Relaxed structures: Fd-3m SrPd2(100) on I4/mcm Ta2B(001)

1 cell of SrPd2(100) on 1 of Ta2B(001), with [01-1] along [010]; the film is strained by +4.1% and +4.1% in the plane and −4.9% along its normal. The learned potential PET-MAD placed the film on the substrate, for up to three pairs of terminations. DFT then relaxed up to 6 Å on each side of the interface, with the rest of the substrate held and the rest of the film rigid, and the same atoms of each slab alone.

The interface (10 B, 12 Pd, 6 Sr and 20 Ta atoms), relaxed in r2SCAN+rVV10:
48
Lattice="5.7682 0 0 0 5.7682 0 0 0 35.84" pbc="T T F"
B 0.002 0.001 6.654
B 2.888 2.881 6.65
Ta 1.908 0.979 7.288
Ta 4.792 1.908 7.287
Ta 0.984 3.866 7.284
Ta 3.866 4.789 7.284
B 2.887 2.885 8.481
B 0.002 5.767 8.482
Ta 3.855 0.969 9.727
Ta 0.97 1.915 9.727
Ta 4.799 3.854 9.727
Ta 1.915 4.799 9.726
B 2.885 2.883 10.977
B 0.002 5.767 10.978
Ta 1.928 0.946 12.142
Ta 4.821 1.925 12.147
Ta 0.95 3.844 12.146
Ta 3.844 4.822 12.146
B 2.882 2.885 13.319
B 0.004 5.766 13.416
Ta 3.835 0.973 14.559
Ta 0.974 1.932 14.556
Ta 4.792 3.835 14.555
Ta 1.923 4.784 14.587
B 0.012 5.756 15.742
B 2.868 2.891 15.885
Ta 4.828 1.899 16.917
Ta 1.884 0.997 16.997
Ta 0.927 3.874 17.049
Ta 3.857 4.807 16.957
Pd 5.669 0.025 18.79
Pd 2.715 5.689 19.159
Sr 4.071 2.885 19.926
Pd 1.201 4.261 20.827
Pd 1.205 1.453 20.852
Sr 4.225 0.007 21.844
Pd 2.675 2.878 22.719
Pd 5.557 2.887 22.734
Sr 1.298 5.762 23.634
Pd 4.124 1.441 24.598
Pd 4.124 4.321 24.596
Sr 1.237 2.886 25.487
Pd 2.704 5.765 26.491
Pd 5.545 5.766 26.494
Sr 4.117 2.877 27.293
Pd 1.244 1.5 28.264
Pd 1.242 4.266 28.265
Sr 4.127 5.762 29.276

The strained slab of Fd-3m SrPd2(100) alone (12 Pd and 6 Sr atoms), relaxed in r2SCAN+rVV10:
18
Lattice="5.7682 0 0 0 5.7682 0 0 0 24" pbc="T T F"
Pd 2.693 0.015 6.971
Pd 5.535 0.015 6.971
Sr 4.114 2.901 7.329
Pd 1.231 1.501 8.68
Pd 1.231 4.3 8.681
Sr 4.114 0.017 9.542
Pd 2.717 2.9 10.467
Pd 5.513 2.9 10.466
Sr 1.23 0.018 11.369
Pd 4.115 1.459 12.348
Pd 4.115 4.34 12.347
Sr 1.228 2.904 13.238
Pd 2.695 0.015 14.242
Pd 5.537 0.016 14.245
Sr 4.109 2.895 15.043
Pd 1.236 1.518 16.015
Pd 1.234 4.285 16.016
Sr 4.118 0.012 17.027

The interface (10 B, 12 Pd, 6 Sr and 20 Ta atoms), relaxed in r2SCAN+rVV10:
48
Lattice="5.7682 0 0 0 5.7682 0 0 0 35.84" pbc="T T F"
B 2.886 2.882 6.593
Ta 1.904 0.962 7.229
Ta 4.807 1.903 7.227
Ta 0.965 3.869 7.228
Ta 3.872 4.804 7.225
B 2.889 2.885 8.375
B 0.002 5.767 8.483
Ta 3.853 0.982 9.643
Ta 0.986 1.918 9.644
Ta 4.785 3.852 9.644
Ta 1.918 4.785 9.643
B 0.002 5.767 10.83
B 2.885 2.883 10.94
Ta 1.922 0.962 12.085
Ta 4.806 1.922 12.085
Ta 0.962 3.846 12.085
Ta 3.846 4.806 12.085
B 2.886 2.884 13.195
B 0 0.002 13.453
Ta 3.827 0.99 14.517
Ta 0.985 1.952 14.501
Ta 4.79 3.818 14.496
Ta 1.957 4.791 14.499
B 5.761 0.005 15.555
B 2.894 2.884 15.769
Ta 1.871 0.972 16.945
Ta 0.966 3.895 16.9
Ta 4.817 1.882 17.006
Ta 3.906 4.778 16.965
B 2.882 2.879 17.537
Pd 5.766 5.722 18.784
Pd 2.936 5.713 19.186
Sr 1.59 2.794 19.969
Pd 4.449 1.396 20.886
Pd 4.477 4.267 20.913
Sr 1.446 5.681 21.883
Pd 0.114 2.8 22.775
Pd 3.001 2.817 22.77
Sr 4.377 5.705 23.675
Pd 1.547 1.371 24.642
Pd 1.547 4.251 24.64
Sr 4.428 2.816 25.531
Pd 0.127 5.695 26.535
Pd 2.968 5.696 26.538
Sr 1.54 2.807 27.337
Pd 4.435 1.43 28.308
Pd 4.433 4.196 28.309
Sr 1.55 5.691 29.32

The interface (10 B, 12 Pd, 6 Sr and 20 Ta atoms), relaxed in r2SCAN+rVV10:
48
Lattice="5.7682 0 0 0 5.7682 0 0 0 35.84" pbc="T T F"
Ta 3.847 0.958 6.83
Ta 0.962 1.921 6.829
Ta 4.809 3.846 6.832
Ta 1.923 4.812 6.829
B 2.885 2.882 7.967
B 0.003 5.767 7.97
Ta 1.903 0.982 9.204
Ta 4.787 1.903 9.204
Ta 0.983 3.865 9.204
Ta 3.867 4.787 9.205
B 2.885 2.883 10.439
B 0.001 5.767 10.438
Ta 3.846 0.962 11.642
Ta 0.962 1.922 11.642
Ta 4.806 3.846 11.642
Ta 1.922 4.806 11.642
B 2.886 2.884 12.828
B 5.767 5.766 12.84
Ta 1.93 0.958 14.064
Ta 4.814 1.927 14.066
Ta 0.971 3.856 14.074
Ta 3.844 4.799 14.068
B 5.762 0.015 15.335
B 2.879 2.871 15.352
Ta 3.84 0.951 16.484
Ta 0.97 1.909 16.488
Ta 4.826 3.826 16.458
Ta 1.902 4.81 16.542
B 2.908 2.921 17.229
B 5.726 5.738 17.24
Pd 2.318 1.52 18.81
Pd 5.355 1.678 18.762
Sr 3.894 4.554 19.52
Pd 0.932 0.175 20.686
Pd 0.96 3.091 20.682
Sr 3.836 1.656 21.584
Pd 2.419 4.531 22.499
Pd 5.259 4.512 22.512
Sr 0.954 1.636 23.418
Pd 3.835 0.19 24.379
Pd 3.835 3.079 24.38
Sr 0.947 4.523 25.27
Pd 2.415 1.635 26.274
Pd 5.256 1.635 26.277
Sr 3.828 4.514 27.075
Pd 0.953 0.135 28.048
Pd 0.955 3.138 28.047
Sr 3.837 1.631 29.059
